Relaxed surfaces of BiSr3C4O12K4SF3 (Pmm2)

Miller indices refer to the conventional cell with roughly a = 10.5 Å, b = 5.0 Å, c = 9.1 Å. A slab's termination, or an adsorbate's site, needn't be the most stable one. Unless it was free, the lattice is the bulk crystal's, which may come from another functional.

A (010) slab (3 Bi, 12 C, 9 F, 12 K, 36 O, 3 S and 9 Sr atoms), relaxed in r2SCAN+rVV10 with the first 28 atoms held:
84
Lattice="8.98 0 0 0 10.392 0 0 0 27.9003" pbc="T T F"
O 4.71 0 12.716
C 6.004 0 12.716
Bi 8.972 0 12.716
O 6.644 1.116 12.716
O 2.156 1.483 12.716
O 0.209 2.577 12.716
C 1.496 2.592 12.716
Sr 4.492 2.591 12.716
O 2.13 3.715 12.716
O 6.623 4.081 12.716
Sr 0.003 5.196 12.716
O 4.687 5.196 12.716
C 5.975 5.196 12.716
O 6.623 6.311 12.716
O 2.13 6.677 12.716
O 0.209 7.815 12.716
C 1.496 7.8 12.716
Sr 4.492 7.801 12.716
O 2.156 8.909 12.716
O 6.644 9.276 12.716
K 3.009 0 15.184
S 8.527 0 15.184
F 4.468 2.685 15.184
K 7.357 2.79 15.184
K 3.013 5.196 15.184
F 8.92 5.196 15.184
K 7.357 7.602 15.184
F 4.468 7.707 15.184
Bi 0 0 7.47
O 6.664 1.114 7.698
O 2.126 1.463 7.678
O 0.196 2.576 7.67
O 0.196 7.816 7.67
O 2.126 8.929 7.678
O 6.664 9.278 7.698
C 1.472 2.562 7.84
C 1.472 7.83 7.84
C 6.043 0 7.877
Sr 4.486 2.583 8.01
Sr 8.963 5.196 8.004
Sr 4.486 7.809 8.01
O 4.801 0 8.22
O 2.095 3.646 8.159
O 6.606 4.081 8.234
O 4.673 5.196 8.191
C 5.96 5.196 8.231
O 6.606 6.311 8.234
O 2.095 6.746 8.159
S 0.031 0 9.887
K 3.11 0 10.346
F 4.495 2.539 10.331
F 8.978 5.196 10.329
F 4.495 7.853 10.331
K 7.446 2.642 10.357
K 2.939 5.196 10.359
K 7.446 7.75 10.357
O 6.575 4.081 17.4
O 4.642 5.196 17.417
C 5.933 5.196 17.403
O 6.575 6.311 17.4
O 4.705 0 17.501
Sr 4.453 2.595 17.574
O 2.078 3.683 17.562
Sr 8.931 5.196 17.62
O 2.078 6.709 17.562
Sr 4.453 7.797 17.574
C 1.443 2.572 17.725
C 1.443 7.82 17.725
C 5.973 0 17.755
O 2.095 1.458 17.774
O 0.162 2.571 17.838
O 0.162 7.821 17.838
O 2.095 8.934 17.774
O 6.602 1.114 17.886
O 6.602 9.278 17.886
Bi 8.911 0 18.084
K 3.213 5.196 19.767
K 3.145 0 19.912
F 4.518 2.874 19.889
F 8.437 5.196 19.894
F 4.518 7.518 19.889
K 7.271 2.847 19.957
K 7.271 7.545 19.957
S 8.962 0 20.548
